Relaxed point defects in CuAlSi2TeS5 (P2)

Each is one defect in a periodic cell, named by the atoms that it adds and removes. Nearby atoms may have rearranged, and its site needn't be the most stable one. Unless it was free, the lattice is the bulk crystal's, which may come from another functional.

One interstitial Al atom (Al6Cu5S25Si10Te5, charge +2, atomic moments summing to 0.4 μB), loosely relaxed in r2SCAN:
51
Lattice="2.8413 -5.3839 7.4398 7.9576 0 -7.2446 5.3995 10.7678 0.0976" pbc="T T T"
S 9.286 1.317 -5.946
S 11.881 9.415 -5.908
Si 10.456 5.491 -4.752
Te 6.649 1.496 -3.581
S 9.347 9.456 -3.561
S 9.366 -1.276 -3.508
S 9.33 4.153 -3.527
Te 12.041 6.961 -3.516
Si 8.064 -0.047 -2.266
Si 8.112 5.409 -2.267
Si 8.108 10.702 -2.322
Si 13.377 5.395 -2.144
S 3.99 1.264 -1.296
S 6.787 4.045 -1.233
S 6.802 9.394 -1.197
S 6.798 -1.383 -1.131
S 9.327 1.248 -1.087
S 12.154 4.003 -1.08
S 14.75 6.633 -1.074
S 9.404 6.705 -1.132
Al 2.684 2.562 -0.019
Cu 5.429 5.383 0.049
Al 8.065 -2.779 0.147
Cu 5.315 -0.047 0.054
Al 8.039 2.704 0.064
Al 8.073 8.044 0.114
Cu 10.762 -0.058 0.202
Al 13.453 2.671 0.246
Cu 10.763 5.375 0.185
S 3.915 4.068 1.284
S 9.416 -1.476 1.445
S 3.918 -1.346 1.361
S 6.778 1.265 1.373
S 9.325 4.002 1.411
S 6.748 6.702 1.4
S 12.063 1.38 1.479
S 12.139 6.674 1.526
Si 2.549 -0.062 2.389
Al 5.477 2.825 2.373
Si 8.076 5.396 2.449
Si 8.149 -0.171 2.603
Si 13.418 5.351 2.651
Te 4.048 -3.893 3.771
S 6.788 -1.327 3.828
Te 9.471 1.514 3.844
S 6.78 4.114 3.791
Te 3.918 1.434 3.97
Si 5.653 -0.067 5.126
S 4.294 -1.348 6.198
S 6.846 1.327 6.226
Cu 8.206 5.34 7.498

One interstitial Si atom (Al5Cu5S25Si11Te5, charge +4), relaxed in r2SCAN:
51
Lattice="2.8413 -5.3839 7.4398 7.9576 0 -7.2446 5.3995 10.7678 0.0976" pbc="T T T"
S 9.27 1.476 -6.024
S 11.944 9.48 -5.899
Si 10.714 5.473 -4.956
Si 8.058 2.834 -4.795
S 9.305 -1.212 -3.578
S 9.362 4.122 -3.595
S 9.464 9.556 -3.48
Te 11.997 6.913 -3.448
Te 6.487 1.5 -3.325
Si 2.709 0.021 -2.391
Si 13.552 5.349 -2.256
Si 8.271 -0.003 -2.151
Si 8.014 5.436 -2.146
S 3.988 1.286 -1.168
S 14.852 6.701 -1.172
S 6.829 9.46 -1.159
S 6.929 -1.294 -1.091
S 9.503 1.379 -1.111
S 6.816 4.01 -1.121
S 12.246 4.073 -1.103
S 9.397 6.678 -1.112
Al 2.75 2.839 -0.121
Al 8.143 -2.848 0.044
Cu 5.407 -0.016 0.146
Cu 10.928 0.044 0.128
Cu 5.43 5.447 0.074
Al 8.17 2.711 0.203
Al 13.538 2.723 0.178
Cu 10.826 5.38 0.187
Al 8.053 8.052 0.16
S 4.004 4.07 1.286
S 6.78 -4.003 1.408
S 9.543 -1.391 1.368
S 3.906 -1.278 1.357
S 6.87 1.267 1.402
S 12.206 1.383 1.472
S 9.405 4.079 1.484
S 6.761 6.733 1.454
Si 13.385 5.347 2.542
Si 2.733 -0.006 2.583
Si 8.064 5.406 2.556
Si 8.073 0.122 2.704
Te 4.144 -3.813 3.728
Te 4.162 1.651 3.703
S 6.863 -1.219 3.805
S 6.835 4.108 3.759
Te 9.624 1.636 3.855
Si 5.632 0.105 5.027
S 4.293 -1.262 6.023
S 6.918 1.38 6.173
Cu 8.198 5.405 7.463

One interstitial Si atom (Al5Cu5S25Si11Te5, charge +3, atomic moments summing to 0.5 μB), relaxed in r2SCAN:
51
Lattice="2.8413 -5.3839 7.4398 7.9576 0 -7.2446 5.3995 10.7678 0.0976" pbc="T T T"
S 9.459 1.269 -5.967
S 11.947 9.487 -5.896
Si 8.104 2.891 -5.028
Si 10.695 5.44 -4.903
S 9.33 4.121 -3.597
S 9.386 -1.252 -3.549
S 9.474 9.578 -3.521
Te 6.574 1.561 -3.44
Te 12.029 6.91 -3.447
Si 2.743 0.022 -2.39
Si 8.294 0.023 -2.226
Si 7.986 5.427 -2.205
Si 13.574 5.376 -2.208
S 6.907 -1.253 -1.19
S 4.043 1.312 -1.229
S 9.384 6.66 -1.171
S 6.874 9.453 -1.16
S 9.48 1.401 -1.113
S 6.785 4.024 -1.144
S 12.261 4.066 -1.093
S 14.852 6.729 -1.086
Al 8.094 -2.751 0.046
Al 2.771 2.747 -0.043
Cu 5.421 0.002 0.101
Cu 5.425 5.427 0.112
Al 8.102 8.04 0.141
Cu 10.862 0.047 0.179
Al 8.123 2.721 0.179
Al 13.532 2.714 0.218
Cu 10.803 5.379 0.157
S 4.042 -1.382 1.336
S 4.007 4.043 1.34
S 6.758 -3.996 1.376
S 9.302 -1.221 1.413
S 6.75 1.383 1.398
S 6.789 6.739 1.445
S 12.205 1.37 1.511
S 9.383 4.083 1.462
Si 2.824 -0.096 2.534
Si 13.405 5.395 2.527
Si 8.074 5.414 2.566
Si 7.953 0.152 2.651
Te 4.149 -3.82 3.759
S 6.813 -1.199 3.835
Te 4.147 1.578 3.769
Te 9.547 1.625 3.841
S 6.853 4.134 3.801
Si 5.602 0.066 5.111
S 4.285 -1.305 6.154
S 6.902 1.359 6.227
Cu 8.248 5.399 7.487

S in place of one Cu atom (Al5Cu4S26Si10Te5, charge +1), loosely relaxed in r2SCAN:
50
Lattice="2.8413 -5.3839 7.4398 7.9576 0 -7.2446 5.3995 10.7678 0.0976" pbc="T T T"
S 11.711 9.321 -5.899
Si 10.527 5.398 -4.821
Te 6.763 1.503 -3.783
S 9.33 4.104 -3.561
S 9.368 9.531 -3.551
S 9.37 -1.325 -3.529
Te 11.985 6.918 -3.539
Si 2.877 0.115 -2.462
Si 8.091 -0.006 -2.318
Si 8.104 5.348 -2.278
Si 13.377 5.385 -2.178
S 4.149 1.367 -1.281
S 6.744 -1.302 -1.232
S 9.359 1.292 -1.16
S 6.815 4.023 -1.163
S 12.095 4.004 -1.103
S 9.402 6.665 -1.137
S 14.559 6.774 -1.112
S 7.09 9.476 -1.07
S 0.717 0.131 0.014
Al 2.897 2.773 -0.039
Al 7.923 -2.706 0.116
Cu 10.691 -0.089 0.148
Cu 5.434 0.026 0.104
Al 8.068 2.644 0.144
Cu 5.427 5.383 0.117
Al 13.339 2.633 0.223
Cu 10.739 5.339 0.216
Al 8.228 7.909 0.305
S 4.096 -1.392 1.398
S 9.232 -1.342 1.423
S 12.048 1.235 1.448
S 1.779 1.278 1.364
S 3.987 4.084 1.403
S 6.743 1.354 1.461
S 9.304 4.02 1.486
S 6.778 6.692 1.495
S 12.056 6.713 1.539
Si 8.027 0.03 2.579
Si 8.009 5.316 2.629
Si 13.402 5.367 2.559
Si 2.861 -0.18 2.665
Te 4.15 1.523 3.849
Te 4.023 -3.883 3.874
S 6.835 -1.233 3.855
Te 9.524 1.551 3.898
S 6.745 4.114 3.883
Si 5.637 0.012 5.134
S 4.321 -1.363 6.182
S 6.853 1.345 6.28

S in place of one Al atom (Al4Cu5S26Si10Te5, charge +3), loosely relaxed in r2SCAN:
50
Lattice="2.8413 -5.3839 7.4398 7.9576 0 -7.2446 5.3995 10.7678 0.0976" pbc="T T T"
S 12.021 9.454 -5.91
S 9.244 1.371 -5.797
Si 10.482 5.351 -4.641
S 9.33 9.304 -3.792
S 9.225 -1.179 -3.606
Te 12.08 6.833 -3.476
Te 6.296 1.462 -3.356
S 9.25 4.068 -3.443
Si 8.301 10.647 -2.477
Si 8.106 -0.02 -2.163
Si 13.567 5.322 -2.157
Si 8.052 5.362 -2.201
S 4.512 1.142 -1.663
S 6.867 -1.436 -1.166
S 7.012 9.502 -1.168
S 9.308 1.388 -1.101
S 6.736 4.013 -1.101
S 9.401 6.638 -1.11
S 14.863 6.684 -1.092
S 12.293 3.97 -1.028
Al 8.182 -2.77 0.123
Cu 5.442 -0.069 0.065
Cu 10.739 0.077 0.174
Al 8.012 2.724 0.24
Cu 10.792 5.306 0.177
Al 8.125 8.002 0.155
Al 13.572 2.629 0.294
S 2.501 2.665 0.348
Cu 5.381 5.272 0.289
S 9.443 -1.383 1.424
S 3.983 -1.317 1.353
S 12.187 6.679 1.45
S 6.749 1.272 1.451
S 12.206 1.266 1.511
S 9.338 4.055 1.496
S 6.797 6.717 1.504
S 3.791 3.88 1.563
Si 2.631 -0.06 2.4
Si 8.163 0.011 2.497
Si 13.365 5.246 2.496
Si 8.095 5.409 2.635
Te 4.232 -3.823 3.828
S 6.891 -1.221 3.753
S 6.863 4.102 3.84
Te 9.556 1.542 3.85
Te 3.989 1.47 3.958
Si 5.96 0.186 5.001
S 4.034 -0.496 5.568
S 7.085 1.349 6.351
Cu 2.904 -5.366 7.373

S in place of one Al atom (Al4Cu5S26Si10Te5, charge +1, atomic moments summing to 1.4 μB), loosely relaxed in r2SCAN:
50
Lattice="2.8413 -5.3839 7.4398 7.9576 0 -7.2446 5.3995 10.7678 0.0976" pbc="T T T"
S 9.334 0.998 -5.973
S 11.893 9.357 -5.854
Si 10.571 5.499 -4.733
Te 6.643 1.502 -3.55
S 9.371 9.408 -3.599
S 9.377 -1.287 -3.463
S 9.364 4.198 -3.503
Te 12.095 6.993 -3.376
Si 8.105 5.427 -2.272
Si 8.092 10.584 -2.342
Si 8.154 0.005 -2.242
Si 13.557 5.373 -2.131
S 4 1.024 -1.172
S 6.797 4.111 -1.158
S 6.832 9.295 -1.172
S 6.903 -1.387 -1.138
S 9.397 1.387 -1.149
S 12.227 4.036 -1.081
S 9.425 6.704 -1.118
S 14.863 6.656 -0.992
S 2.623 2.055 -0.005
Cu 5.483 -0.133 0.147
Cu 10.834 0.069 0.112
Al 8.059 2.729 0.13
Cu 5.361 5.472 0.137
Al 8.171 -2.746 0.191
Al 13.474 2.652 0.229
Cu 10.807 5.373 0.191
Al 8.127 8.018 0.188
S 6.801 -4.081 1.429
S 4.021 -1.435 1.43
S 9.418 -1.308 1.429
S 6.784 1.325 1.389
S 12.132 1.389 1.528
S 9.33 4.082 1.453
S 4.016 4.331 1.523
S 6.772 6.75 1.485
Si 2.734 -0.124 2.549
Si 8.106 0.024 2.519
Si 8.059 5.41 2.586
Si 13.443 5.338 2.651
Te 4.105 1.672 3.624
Te 4.166 -3.885 3.826
S 6.832 -1.17 3.767
Te 9.519 1.576 3.828
S 6.833 4.152 3.836
Si 5.651 0.171 4.983
S 4.215 -0.99 5.902
S 6.916 1.444 6.178
Cu 8.163 5.189 7.503

S in place of one Al atom (Al4Cu5S26Si10Te5, charge +2, atomic moments summing to 0.7 μB), loosely relaxed in r2SCAN:
50
Lattice="2.8413 -5.3839 7.4398 7.9576 0 -7.2446 5.3995 10.7678 0.0976" pbc="T T T"
S 9.34 1.074 -6.016
S 11.911 9.367 -5.843
Si 10.568 5.453 -4.682
Te 6.638 1.518 -3.567
S 9.388 9.412 -3.595
S 9.346 -1.254 -3.53
S 9.337 4.17 -3.473
Te 12.103 6.979 -3.368
Si 8.092 10.584 -2.356
Si 8.14 0.022 -2.266
Si 8.097 5.418 -2.245
Si 13.574 5.359 -2.115
S 6.893 -1.379 -1.163
S 3.999 1.059 -1.201
S 6.77 4.104 -1.152
S 6.84 9.301 -1.165
S 9.391 1.386 -1.148
S 12.247 4.015 -1.063
S 9.425 6.695 -1.11
S 14.865 6.668 -0.996
S 2.631 2.121 -0.066
Cu 5.483 -0.113 0.118
Cu 10.813 0.047 0.099
Al 8.044 2.731 0.132
Al 8.159 -2.736 0.178
Cu 5.363 5.396 0.205
Cu 10.811 5.361 0.191
Al 8.126 8.013 0.196
Al 13.497 2.641 0.262
S 6.792 -4.076 1.418
S 4.026 -1.415 1.416
S 9.415 -1.299 1.421
S 6.76 1.331 1.397
S 12.156 1.319 1.529
S 9.326 4.074 1.45
S 6.771 6.736 1.507
S 4.039 4.256 1.615
Si 2.72 -0.104 2.496
Si 8.102 0.034 2.505
Si 8.068 5.4 2.601
Si 13.443 5.35 2.644
Te 4.059 1.676 3.686
Te 4.168 -3.869 3.827
S 6.842 -1.173 3.757
Te 9.54 1.585 3.82
S 6.853 4.137 3.859
Si 5.706 0.176 4.974
S 4.152 -0.915 5.801
S 6.952 1.39 6.229
Cu 8.176 5.206 7.508

S in place of one Si atom (Al5Cu5S26Si9Te5, charge +2), loosely relaxed in r2SCAN:
50
Lattice="2.8413 -5.3839 7.4398 7.9576 0 -7.2446 5.3995 10.7678 0.0976" pbc="T T T"
S 9.339 1.309 -5.966
S 11.918 9.384 -5.88
S 10.426 5.732 -4.778
S 9.352 4.384 -3.656
Te 6.707 1.488 -3.576
S 9.355 9.447 -3.579
S 9.488 -1.254 -3.541
Te 12.019 7.254 -3.116
Si 8.229 -0.015 -2.33
Si 8.108 10.684 -2.31
Si 8.083 5.501 -2.24
Si 13.542 5.467 -2.103
S 4.028 1.195 -1.321
S 6.886 4.002 -1.27
S 6.96 -1.456 -1.201
S 9.478 1.311 -1.165
S 6.799 9.364 -1.199
S 12.218 4.081 -1.079
S 9.364 6.706 -1.028
S 14.905 6.682 -0.979
Cu 5.442 -0.109 -0.004
Al 2.813 2.583 0.006
Al 8.106 2.649 0.105
Cu 5.428 10.684 0.114
Al 8.2 -2.782 0.229
Cu 10.869 0.014 0.166
Al 13.479 2.704 0.216
Cu 5.388 5.121 0.161
Cu 10.77 5.346 0.247
Al 8.005 8.048 0.202
S 3.951 -1.361 1.333
S 6.806 1.214 1.325
S 4.208 3.65 1.337
S 6.803 -4.089 1.444
S 6.652 6.671 1.444
S 9.43 -1.341 1.467
S 11.946 1.52 1.516
S 9.276 4.044 1.47
Si 2.674 0.016 2.386
Si 8.085 -0.03 2.538
Si 7.981 5.399 2.567
Si 13.459 5.334 2.662
Te 4.121 -3.88 3.744
Te 4.157 1.599 3.678
S 6.837 -1.273 3.791
S 6.714 4.19 3.832
Te 9.409 1.592 3.889
Si 5.629 -0.017 5.058
S 4.352 -1.345 6.198
S 6.848 1.217 6.36

S in place of one Si atom (Al5Cu5S26Si9Te5, charge +1, atomic moments summing to 0.7 μB), loosely relaxed in r2SCAN:
50
Lattice="2.8413 -5.3839 7.4398 7.9576 0 -7.2446 5.3995 10.7678 0.0976" pbc="T T T"
S 9.376 1.318 -5.964
S 11.921 9.398 -5.897
S 10.419 5.674 -4.813
Te 6.712 1.477 -3.594
S 9.334 4.35 -3.636
S 9.357 9.455 -3.589
S 9.487 -1.247 -3.537
Te 11.989 7.167 -3.191
Si 8.218 -0.014 -2.323
Si 8.103 10.688 -2.322
Si 8.086 5.477 -2.229
Si 13.523 5.46 -2.128
S 4.025 1.191 -1.336
S 6.881 3.989 -1.265
S 6.95 -1.429 -1.212
S 9.462 1.321 -1.161
S 6.802 9.374 -1.189
S 12.218 4.079 -1.071
S 9.353 6.7 -1.024
S 14.874 6.69 -0.991
Cu 5.431 -0.096 0.005
Al 2.851 2.586 0.009
Al 8.091 2.639 0.12
Cu 5.412 5.172 0.133
Cu 5.432 10.718 0.107
Al 8.179 -2.762 0.204
Cu 10.849 0.054 0.191
Al 13.468 2.699 0.228
Cu 10.772 5.347 0.25
Al 8.009 8.047 0.201
S 3.955 -1.358 1.332
S 4.312 3.612 1.284
S 6.803 -4.076 1.434
S 6.804 1.214 1.35
S 9.417 -1.337 1.462
S 11.94 1.557 1.531
S 9.271 4.041 1.465
S 6.664 6.687 1.454
Si 2.693 0.019 2.404
Si 8.084 -0.033 2.553
Si 13.462 5.342 2.648
Si 7.985 5.398 2.57
Te 4.115 -3.884 3.741
Te 4.16 1.592 3.726
S 6.834 -1.276 3.81
S 6.727 4.178 3.835
Te 9.423 1.572 3.91
Si 5.615 -0.023 5.08
S 4.358 -1.336 6.242
S 6.836 1.227 6.356

Te in place of one Cu atom (Al5Cu4S25Si10Te6, charge +1), loosely relaxed in r2SCAN:
50
Lattice="2.8413 -5.3839 7.4398 7.9576 0 -7.2446 5.3995 10.7678 0.0976" pbc="T T T"
S 11.691 9.257 -5.863
S 9.789 1.534 -5.498
Si 10.549 5.369 -4.847
Te 6.694 1.478 -3.752
Te 11.993 6.895 -3.55
S 9.367 -1.316 -3.531
S 9.35 4.121 -3.535
S 9.351 9.496 -3.545
Si 2.827 0.037 -2.419
Si 8.094 -0.014 -2.323
Si 8.126 5.367 -2.266
Si 13.36 5.317 -2.239
S 6.731 -1.308 -1.241
S 4.095 1.304 -1.238
S 9.366 1.282 -1.177
S 6.83 4.026 -1.174
S 14.507 6.842 -1.219
S 6.965 9.395 -1.163
S 12.113 3.99 -1.096
S 9.409 6.688 -1.116
Te 0.471 0.575 -0.052
Al 2.845 2.692 0.035
Al 7.895 -2.683 0.132
Cu 10.719 -0.118 0.107
Cu 5.438 0.014 0.116
Al 8.074 2.636 0.126
Cu 5.465 5.389 0.122
Al 13.351 2.586 0.217
Cu 10.733 5.325 0.193
Al 8.17 7.964 0.259
S 4.033 -1.359 1.381
S 9.254 -1.361 1.391
S 12.051 1.203 1.435
S 6.764 1.331 1.448
S 4.019 4.098 1.367
S 9.316 4.003 1.466
S 6.788 6.7 1.492
S 12.073 6.676 1.509
Si 8.052 0.008 2.567
Si 8.034 5.325 2.594
Si 13.38 5.324 2.577
Si 2.867 -0.135 2.7
Te 4.076 -3.892 3.811
S 6.888 -1.265 3.855
Te 4.246 1.489 3.901
Te 9.539 1.531 3.871
S 6.785 4.098 3.865
Si 5.718 -0.012 5.159
S 4.382 -1.373 6.184
S 6.913 1.351 6.294

Te in place of one Al atom (Al4Cu5S25Si10Te6, charge +3), relaxed in r2SCAN:
50
Lattice="2.8413 -5.3839 7.4398 7.9576 0 -7.2446 5.3995 10.7678 0.0976" pbc="T T T"
S 11.992 9.38 -6.01
S 9.138 1.236 -5.75
Si 10.388 5.619 -4.628
S 9.343 9.271 -3.825
S 9.282 -1.305 -3.519
S 9.291 4.182 -3.49
Te 12.133 6.994 -3.493
Te 6.396 1.38 -3.425
Si 8.307 10.634 -2.548
Si 8.038 5.389 -2.216
Si 13.572 5.373 -2.18
Si 8.159 -0.106 -2.133
S 4.557 1.101 -1.744
S 7.028 9.531 -1.214
S 6.855 -1.447 -1.108
S 9.366 1.298 -1.09
S 6.766 4.009 -1.111
S 12.237 4.048 -1.129
S 9.412 6.673 -1.15
S 14.868 6.705 -1.079
Cu 5.42 -0.02 0.06
Cu 10.77 5.338 0.142
Al 8.158 8.058 0.122
Al 8.175 -2.776 0.169
Cu 10.755 -0.029 0.223
Al 8.054 2.67 0.215
Al 13.472 2.651 0.167
Cu 5.414 5.422 0.171
Te 2.883 2.688 0.312
S 3.953 -1.269 1.345
S 6.825 6.766 1.44
S 9.371 -1.396 1.521
S 6.756 1.283 1.453
S 12.064 1.433 1.482
S 9.353 4.048 1.457
S 12.195 6.637 1.457
S 3.996 4.485 1.709
Si 13.386 5.188 2.445
Si 2.629 -0.072 2.534
Si 8.057 -0.022 2.584
Si 8.092 5.406 2.566
Te 4.231 -3.843 3.743
S 6.791 -1.284 3.805
Te 4.021 1.527 3.839
S 6.857 4.148 3.812
Te 9.459 1.556 3.905
Si 5.638 0.018 5.05
S 4.284 -1.265 6.248
S 6.873 1.307 6.21
Cu 8.296 5.384 7.473

Te in place of one Al atom (Al4Cu5S25Si10Te6, charge +1), loosely relaxed in r2SCAN:
50
Lattice="2.8413 -5.3839 7.4398 7.9576 0 -7.2446 5.3995 10.7678 0.0976" pbc="T T T"
S 11.898 9.342 -5.899
S 9.076 0.939 -5.588
Si 10.57 5.5 -4.757
S 9.353 9.392 -3.605
Te 6.583 1.42 -3.474
S 9.378 4.17 -3.549
Te 12.107 6.957 -3.456
S 9.424 -1.413 -3.294
Si 8.128 5.401 -2.284
Si 8.208 10.692 -2.327
Si 8.141 -0.088 -2.183
Si 13.538 5.359 -2.171
S 4.209 1.255 -1.372
S 9.381 1.343 -1.156
S 6.821 4.065 -1.185
S 6.911 9.419 -1.164
S 6.853 -1.417 -1.076
S 12.216 4.029 -1.103
S 9.427 6.687 -1.131
S 14.835 6.633 -1.007
Cu 5.411 -0.038 0.11
Cu 10.801 0.036 0.12
Al 8.082 2.702 0.134
Cu 5.445 5.491 0.069
Cu 5.377 10.644 0.091
Al 8.155 -2.778 0.198
Te 2.473 2.554 0.165
Al 13.469 2.649 0.192
Cu 10.808 5.364 0.185
Al 8.138 8.028 0.157
S 3.973 -1.375 1.394
S 9.431 -1.355 1.44
S 6.807 1.321 1.403
S 9.344 4.067 1.449
S 4.037 4.312 1.417
S 12.135 1.37 1.492
S 6.802 6.747 1.463
S 12.2 6.656 1.537
Si 8.125 0.012 2.509
Si 2.638 -0.196 2.614
Si 13.436 5.28 2.631
Si 8.073 5.399 2.581
Te 4.06 1.595 3.617
Te 4.191 -3.871 3.803
S 6.849 -1.185 3.759
Te 9.54 1.555 3.837
S 6.832 4.132 3.81
Si 5.663 0.184 4.925
S 4.243 -1.033 5.911
S 6.914 1.433 6.146

Te in place of one Si atom (Al5Cu5S25Si9Te6, charge +2), loosely relaxed in r2SCAN:
50
Lattice="2.8413 -5.3839 7.4398 7.9576 0 -7.2446 5.3995 10.7678 0.0976" pbc="T T T"
S 9.396 1.301 -5.893
S 11.892 9.348 -5.894
Te 10.784 5.519 -4.803
Te 6.677 1.45 -3.577
S 9.342 9.428 -3.571
S 9.507 -1.27 -3.538
S 9.291 4.132 -3.503
Te 12.177 7.449 -2.963
Si 8.254 -0.001 -2.363
Si 8.04 5.447 -2.262
Si 8.086 10.681 -2.325
Si 13.632 5.577 -2
S 4.013 1.197 -1.32
S 6.968 -1.488 -1.182
S 9.43 1.317 -1.161
S 6.804 4.014 -1.244
S 6.788 9.376 -1.193
S 12.231 4.189 -1.11
S 9.329 6.68 -1.076
S 9.612 -4.041 -0.952
Cu 5.398 -0.153 -0.026
Al 2.717 2.538 -0.049
Cu 10.799 -0.04 0.149
Al 8.05 2.645 0.094
Al 13.465 2.739 0.122
Cu 5.384 5.309 0.091
Cu 10.728 5.356 0.233
Al 8.012 8.051 0.169
Cu 5.484 10.661 0.197
Al 8.219 -2.807 0.307
S 4.148 3.789 1.206
S 3.968 -1.393 1.327
S 6.748 1.19 1.271
S 12.017 1.44 1.38
S 6.654 6.727 1.443
S 9.394 -1.319 1.51
S 9.233 4.042 1.454
S 12.181 6.663 1.551
Si 2.754 0.005 2.448
Si 8.032 -0.005 2.553
Si 7.976 5.43 2.555
Si 13.439 5.305 2.652
Te 4.116 -3.885 3.731
S 6.83 -1.279 3.808
Te 4.194 1.534 3.769
Te 9.446 1.594 3.83
S 6.647 4.292 3.827
Si 5.602 -0.027 5.069
S 4.316 -1.372 6.186
S 6.845 1.3 6.237

Cu in place of one S atom (Al5Cu6S24Si10Te5, charge +1), loosely relaxed in r2SCAN:
50
Lattice="2.8413 -5.3839 7.4398 7.9576 0 -7.2446 5.3995 10.7678 0.0976" pbc="T T T"
S 9.335 1.431 -5.882
S 11.997 9.467 -5.86
Si 10.454 5.192 -4.78
Cu 8.662 3.7 -4.098
S 9.391 -1.194 -3.54
Te 6.743 1.648 -3.48
S 9.522 9.595 -3.522
Te 11.935 6.754 -3.45
Si 2.784 0.023 -2.403
Si 8.019 5.201 -2.281
Si 8.232 0.061 -2.234
Si 13.54 5.34 -2.169
S 6.927 -1.297 -1.182
S 4.038 1.322 -1.226
S 9.339 6.537 -1.167
S 6.886 9.443 -1.205
S 9.483 1.401 -1.105
S 14.841 6.694 -1.091
S 6.748 3.974 -1.024
S 12.284 4.009 -1.014
Cu 0.048 0.025 -0.019
Al 2.716 2.684 -0.006
Al 8.172 -2.715 0.1
Cu 5.411 -0.03 0.085
Al 8.09 7.999 0.102
Cu 10.864 0.049 0.188
Al 8.125 2.658 0.223
Cu 5.376 5.376 0.167
Cu 10.812 5.356 0.199
Al 13.551 2.661 0.312
S 3.93 -1.326 1.318
S 3.946 4.021 1.33
S 6.836 -4.025 1.384
S 6.799 1.272 1.42
S 9.43 -1.314 1.458
S 9.377 4.048 1.509
S 6.772 6.719 1.456
S 12.194 1.332 1.557
Si 8.143 -5.304 2.513
Si 2.691 0.035 2.457
Si 8.062 -0.007 2.575
Si 8.069 5.394 2.584
Te 4.166 -3.831 3.735
Te 4.165 1.575 3.739
S 6.822 -1.255 3.82
S 6.849 4.116 3.819
Te 9.532 1.491 3.894
Si 5.599 0.025 5.076
S 4.291 -1.316 6.15
S 6.887 1.316 6.247

Cu in place of one S atom (Al5Cu6S24Si10Te5, charge -1), loosely relaxed in r2SCAN:
50
Lattice="2.8413 -5.3839 7.4398 7.9576 0 -7.2446 5.3995 10.7678 0.0976" pbc="T T T"
S 9.297 1.411 -6.009
S 11.832 9.449 -5.978
Si 10.724 5.042 -4.8
S 9.315 -1.183 -3.569
Te 6.664 1.563 -3.583
Te 12.057 6.882 -3.597
S 9.363 9.508 -3.577
Cu 10.228 3.918 -2.868
Si 8.091 0.026 -2.257
Si 8.103 10.738 -2.317
Si 13.477 5.443 -2.228
Si 8.406 5.044 -2.099
S 3.994 1.261 -1.279
S 6.794 -1.336 -1.18
S 6.806 9.419 -1.197
S 9.37 1.317 -1.092
S 12.118 4.086 -1.117
S 6.785 3.995 -1.047
S 14.761 6.71 -1.046
S 9.419 6.774 -1.045
Al 2.733 2.695 -0.064
Cu 5.39 5.541 -0.057
Al 8.053 -2.718 0.123
Cu 5.396 0.009 0.126
Al 8.079 8.073 0.148
Cu 10.808 -0.018 0.186
Al 13.391 2.614 0.218
Al 8.046 2.656 0.219
Cu 10.728 5.403 0.252
S 4.13 4.01 1.068
S 6.756 -4.043 1.432
S 9.35 -1.382 1.411
S 3.874 -1.26 1.375
S 6.752 6.73 1.402
S 12.273 1.165 1.517
S 6.819 1.265 1.51
S 9.331 4.019 1.524
Si 2.566 0.091 2.419
Si 8.011 5.394 2.543
Si 8.139 -0.036 2.619
Si 13.44 5.4 2.636
Te 4.03 1.639 3.704
Te 4.081 -3.85 3.754
S 6.763 -1.236 3.797
S 6.785 4.155 3.814
Te 9.752 1.285 3.936
Si 5.543 0.064 5.012
S 4.27 -1.306 6.092
S 6.814 1.429 6.092
Cu 8.221 5.392 7.488

Cu in place of one S atom (Al5Cu6S24Si10Te5, charge -3), loosely relaxed in r2SCAN:
50
Lattice="2.8413 -5.3839 7.4398 7.9576 0 -7.2446 5.3995 10.7678 0.0976" pbc="T T T"
S 11.866 9.379 -5.937
Cu 9.029 1.705 -5.441
Si 10.612 5.005 -5.075
S 9.365 3.604 -4.189
Te 6.881 1.434 -3.814
Te 11.778 6.658 -3.55
S 9.396 9.493 -3.543
S 9.47 -1.344 -3.206
Si 2.789 -0.04 -2.332
Si 8.129 -0.084 -2.193
Si 13.374 5.343 -2.165
Si 8.588 5.206 -2.112
S 4.033 1.297 -1.241
S 6.709 -1.33 -1.135
S 9.321 1.339 -1.091
S 6.846 4.037 -1.124
S 6.845 9.529 -1.059
S 12.133 4.047 -0.963
S 14.636 6.675 -1.042
S 9.472 7.042 -0.83
Al 2.364 2.501 -0.043
Al 7.992 -2.714 0.143
Cu 10.784 -0.058 0.054
Cu 5.461 5.426 0.057
Cu 5.315 0.005 0.22
Al 13.473 2.607 0.218
Al 8.009 2.698 0.197
Cu 10.684 5.433 0.266
Al 8.097 8.213 0.377
S 4.005 3.881 1.001
S 9.308 -1.339 1.357
S 12.215 1.163 1.39
S 6.766 -4.068 1.502
S 6.806 1.305 1.507
S 9.287 4.058 1.539
S 6.716 6.755 1.527
S 3.886 -1.204 1.608
Si 8.181 0.037 2.616
Si 13.465 5.31 2.596
Si 7.987 5.407 2.617
Si 2.464 0.139 2.654
Te 4.109 -3.895 3.838
S 6.926 -1.22 3.834
Te 4.166 1.607 3.845
Te 9.764 1.403 3.918
S 6.754 4.14 3.858
Si 5.685 0.095 5.02
S 4.358 -1.254 6.005
S 6.958 1.407 6.199
Cu 3.373 -4.589 7.085
